Relaxed structures: P63/mmc BaAgSb(0001) on Fm-3m SrF2(111)

6 cells of BaAgSb(0001) on 8 of SrF2(111), with [01-10] along [10-1]; the film is strained by −2.7% and −2.7% in the plane and +2.4% along its normal. The learned potential PET-MAD placed the film on the substrate, for up to three pairs of terminations. DFT then relaxed up to 6 Å on each side of the interface, with the rest of the substrate held and the rest of the film rigid, and the same atoms of each slab alone.

The interface (30 Ag, 30 Ba, 96 F, 30 Sb and 48 Sr atoms), relaxed in r2SCAN+rVV10:
234
Lattice="8.1655 0 0 0 14.143 0 0 0 57.6" pbc="T T F"
F 0.004 0.002 6.921
F 4.087 0.002 6.921
F 2.046 3.538 6.921
F 6.128 3.538 6.921
F 0.004 7.074 6.921
F 4.087 7.074 6.921
F 2.046 10.609 6.921
F 6.128 10.609 6.921
Sr 2.043 1.178 7.737
Sr 6.126 1.178 7.737
Sr 0.002 4.714 7.737
Sr 4.085 4.714 7.737
Sr 2.043 8.249 7.737
Sr 6.126 8.249 7.737
Sr 0.002 11.785 7.737
Sr 4.085 11.785 7.737
F 0.004 2.357 8.575
F 4.087 2.357 8.575
F 2.045 5.893 8.575
F 6.128 5.893 8.575
F 0.004 9.428 8.575
F 4.087 9.428 8.575
F 2.045 12.964 8.575
F 6.128 12.964 8.575
F 2.043 1.18 10.213
F 6.125 1.18 10.213
F 0.001 4.716 10.213
F 4.084 4.716 10.213
F 2.043 8.252 10.213
F 6.125 8.252 10.213
F 0.001 11.787 10.213
F 4.084 11.787 10.213
Sr 4.081 2.357 11.053
Sr 8.163 2.357 11.053
Sr 2.039 5.893 11.053
Sr 6.122 5.893 11.053
Sr 4.081 9.429 11.053
Sr 8.163 9.429 11.053
Sr 2.039 12.965 11.053
Sr 6.122 12.965 11.053
F 0 0 11.89
F 4.083 0 11.89
F 2.041 3.536 11.89
F 6.124 3.536 11.89
F 0 7.072 11.89
F 4.083 7.072 11.89
F 2.041 10.607 11.89
F 6.124 10.607 11.89
F 0 2.357 13.556
F 4.083 2.357 13.556
F 2.041 5.893 13.556
F 6.124 5.893 13.556
F 0 9.429 13.556
F 4.083 9.429 13.556
F 2.041 12.964 13.556
F 6.124 12.964 13.556
Sr 0 0 14.39
Sr 4.083 0 14.39
Sr 2.041 3.536 14.39
Sr 6.124 3.536 14.39
Sr 0 7.072 14.39
Sr 4.083 7.072 14.39
Sr 2.041 10.607 14.39
Sr 6.124 10.607 14.39
F 2.041 1.179 15.223
F 6.124 1.179 15.223
F 0 4.714 15.223
F 4.083 4.714 15.223
F 2.041 8.25 15.223
F 6.124 8.25 15.223
F 0 11.786 15.223
F 4.083 11.786 15.223
F 0 0 16.89
F 4.083 0 16.89
F 2.041 3.536 16.89
F 6.124 3.536 16.89
F 0 7.072 16.89
F 4.083 7.072 16.89
F 2.041 10.607 16.89
F 6.124 10.607 16.89
Sr 2.041 1.179 17.723
Sr 6.124 1.179 17.723
Sr 0 4.714 17.723
Sr 4.083 4.714 17.723
Sr 2.041 8.25 17.723
Sr 6.124 8.25 17.723
Sr 0 11.786 17.723
Sr 4.083 11.786 17.723
F 0 2.357 18.557
F 4.083 2.357 18.557
F 2.041 5.893 18.557
F 6.124 5.893 18.557
F 0 9.429 18.557
F 4.083 9.429 18.557
F 2.041 12.964 18.557
F 6.124 12.964 18.557
F 2.041 1.179 20.223
F 6.124 1.179 20.223
F 0 4.714 20.223
F 4.083 4.714 20.223
F 2.041 8.25 20.223
F 6.124 8.25 20.223
F 0 11.786 20.223
F 4.083 11.786 20.223
Sr 2.051 5.91 21.027
Sr 8.143 9.44 21.037
Sr 4.103 2.346 21.074
Sr 8.148 2.357 21.073
Sr 6.115 5.865 21.059
Sr 4.107 9.42 21.052
Sr 6.119 12.95 21.091
Sr 2.043 12.986 21.059
F 2.046 3.545 21.845
F 8.149 7.077 21.847
F 2.05 10.608 21.835
F 8.147 0 21.934
F 4.103 7.067 21.909
F 4.095 14.13 21.949
F 6.124 3.52 21.952
F 6.116 10.604 21.955
F 6.139 5.838 23.541
F 2.039 5.948 23.485
F 0.013 9.444 23.509
F 4.071 9.401 23.538
F 2.022 12.978 23.548
F 4.068 2.342 23.557
F 0.025 2.382 23.574
F 6.131 12.907 23.613
Sr 2.064 10.555 24.231
Sr 2.07 3.595 24.255
Sr 8.116 7.084 24.269
Sr 4.122 7.057 24.414
Sr 8.131 14.128 24.424
Sr 6.127 3.543 24.528
Sr 6.105 10.592 24.53
Sr 4.1 14.134 24.464
F 6.14 8.232 25.032
F 6.136 1.182 25.087
F 4.03 4.726 25.116
F 0.14 4.794 25.242
F 3.962 11.752 25.178
F 2.011 1.232 25.261
F 1.99 8.171 25.28
F 0.13 11.727 25.26
Ba 1.448 2.101 27.743
Ba 1.423 6.723 27.67
Ba 1.47 11.489 27.693
Sb 8.072 9.125 29.447
Sb 8.046 13.839 29.366
Ag 6.703 2.07 29.489
Ag 6.721 6.76 29.515
Ag 6.691 11.473 29.475
Sb 8.077 4.412 29.634
Sb 4.045 2.042 29.746
Sb 4.052 6.773 29.651
Ag 2.71 4.417 29.798
Ag 2.694 9.119 29.753
Sb 4.04 11.48 29.84
Ag 2.679 13.833 29.757
Ba 1.277 2.04 32.023
Ba 5.408 4.415 31.98
Ba 1.288 6.777 32.012
Ba 5.422 9.106 31.969
Ba 1.266 11.476 32.01
Ba 5.427 13.841 31.976
Ag 4.025 2.049 34.351
Sb 6.747 2.049 34.351
Sb 2.664 4.406 34.351
Ag 8.108 4.406 34.351
Ag 4.025 6.764 34.351
Sb 6.747 6.764 34.351
Sb 2.664 9.121 34.351
Ag 8.108 9.121 34.351
Ag 4.025 11.478 34.351
Sb 6.747 11.478 34.351
Sb 2.664 13.835 34.351
Ag 8.108 13.835 34.351
Ba 1.303 2.049 36.708
Ba 5.386 4.406 36.708
Ba 1.303 6.764 36.708
Ba 5.386 9.121 36.708
Ba 1.303 11.478 36.708
Ba 5.386 13.835 36.708
Sb 4.025 2.049 39.065
Ag 6.747 2.049 39.065
Ag 2.664 4.406 39.065
Sb 8.108 4.406 39.065
Sb 4.025 6.764 39.065
Ag 6.747 6.764 39.065
Ag 2.664 9.121 39.065
Sb 8.108 9.121 39.065
Sb 4.025 11.478 39.065
Ag 6.747 11.478 39.065
Ag 2.664 13.835 39.065
Sb 8.108 13.835 39.065
Ba 1.303 2.049 41.423
Ba 5.386 4.406 41.423
Ba 1.303 6.764 41.423
Ba 5.386 9.121 41.423
Ba 1.303 11.478 41.423
Ba 5.386 13.835 41.423
Ag 4.025 2.049 43.78
Sb 6.747 2.049 43.78
Sb 2.664 4.406 43.78
Ag 8.108 4.406 43.78
Ag 4.025 6.764 43.78
Sb 6.747 6.764 43.78
Sb 2.664 9.121 43.78
Ag 8.108 9.121 43.78
Ag 4.025 11.478 43.78
Sb 6.747 11.478 43.78
Sb 2.664 13.835 43.78
Ag 8.108 13.835 43.78
Ba 5.342 4.406 46.128
Ba 5.342 9.12 46.128
Ba 5.342 13.835 46.128
Ba 1.353 2.049 46.158
Ba 1.353 6.763 46.158
Ba 1.353 11.477 46.158
Ag 6.786 2.051 48.345
Sb 8.112 4.409 48.322
Ag 6.786 6.766 48.345
Sb 8.112 9.124 48.322
Ag 6.786 11.48 48.345
Sb 8.112 13.838 48.322
Ag 2.609 4.4 48.643
Ag 2.609 9.114 48.643
Ag 2.609 13.829 48.643
Sb 4.016 2.046 48.694
Sb 4.016 6.76 48.694
Sb 4.016 11.475 48.694
Ba 5.579 4.406 50.5
Ba 5.579 9.12 50.5
Ba 5.579 13.835 50.5

The strained slab of P63/mmc BaAgSb(0001) alone (30 Ag, 30 Ba and 30 Sb atoms), relaxed in r2SCAN+rVV10:
90
Lattice="8.1655 0 0 0 14.143 0 0 0 36" pbc="T T F"
Ba 1.478 2.028 6.612
Ba 1.478 6.743 6.612
Ba 1.478 11.457 6.612
Ag 6.711 2.028 8.43
Sb 8.086 4.385 8.375
Ag 6.711 6.742 8.43
Sb 8.086 9.1 8.375
Ag 6.711 11.456 8.43
Sb 8.086 13.814 8.375
Sb 4.044 2.03 8.719
Ag 2.7 4.387 8.704
Sb 4.044 6.744 8.719
Ag 2.7 9.101 8.704
Sb 4.044 11.458 8.719
Ag 2.7 13.815 8.704
Ba 5.431 4.387 10.913
Ba 5.431 9.101 10.913
Ba 5.431 13.815 10.913
Ba 1.277 2.029 10.952
Ba 1.277 6.743 10.952
Ba 1.277 11.458 10.952
Ag 4.029 2.029 13.285
Sb 6.751 2.029 13.285
Sb 2.668 4.387 13.285
Ag 8.112 4.387 13.285
Ag 4.029 6.744 13.285
Sb 6.751 6.744 13.285
Sb 2.668 9.101 13.285
Ag 8.112 9.101 13.285
Ag 4.029 11.458 13.285
Sb 6.751 11.458 13.285
Sb 2.668 13.815 13.285
Ag 8.112 13.815 13.285
Ba 1.307 2.029 15.642
Ba 5.39 4.387 15.642
Ba 1.307 6.744 15.642
Ba 5.39 9.101 15.642
Ba 1.307 11.458 15.642
Ba 5.39 13.815 15.642
Sb 4.029 2.029 18
Ag 6.751 2.029 18
Ag 2.668 4.387 18
Sb 8.112 4.387 18
Sb 4.029 6.744 18
Ag 6.751 6.744 18
Ag 2.668 9.101 18
Sb 8.112 9.101 18
Sb 4.029 11.458 18
Ag 6.751 11.458 18
Ag 2.668 13.815 18
Sb 8.112 13.815 18
Ba 1.307 2.029 20.357
Ba 5.39 4.387 20.357
Ba 1.307 6.744 20.357
Ba 5.39 9.101 20.357
Ba 1.307 11.458 20.357
Ba 5.39 13.815 20.357
Ag 4.029 2.029 22.715
Sb 6.751 2.029 22.715
Sb 2.668 4.387 22.715
Ag 8.112 4.387 22.715
Ag 4.029 6.744 22.715
Sb 6.751 6.744 22.715
Sb 2.668 9.101 22.715
Ag 8.112 9.101 22.715
Ag 4.029 11.458 22.715
Sb 6.751 11.458 22.715
Sb 2.668 13.815 22.715
Ag 8.112 13.815 22.715
Ba 1.357 2.029 25.093
Ba 5.347 4.386 25.063
Ba 1.357 6.743 25.093
Ba 5.347 9.1 25.063
Ba 1.357 11.457 25.093
Ba 5.347 13.815 25.063
Ag 6.791 2.032 27.279
Sb 8.117 4.389 27.257
Ag 6.791 6.746 27.279
Sb 8.117 9.104 27.257
Ag 6.791 11.46 27.279
Sb 8.117 13.818 27.257
Sb 4.02 2.026 27.628
Ag 2.614 4.38 27.577
Sb 4.02 6.74 27.628
Ag 2.614 9.094 27.577
Sb 4.02 11.455 27.628
Ag 2.614 13.809 27.577
Ba 5.583 4.386 29.435
Ba 5.583 9.1 29.435
Ba 5.583 13.815 29.435
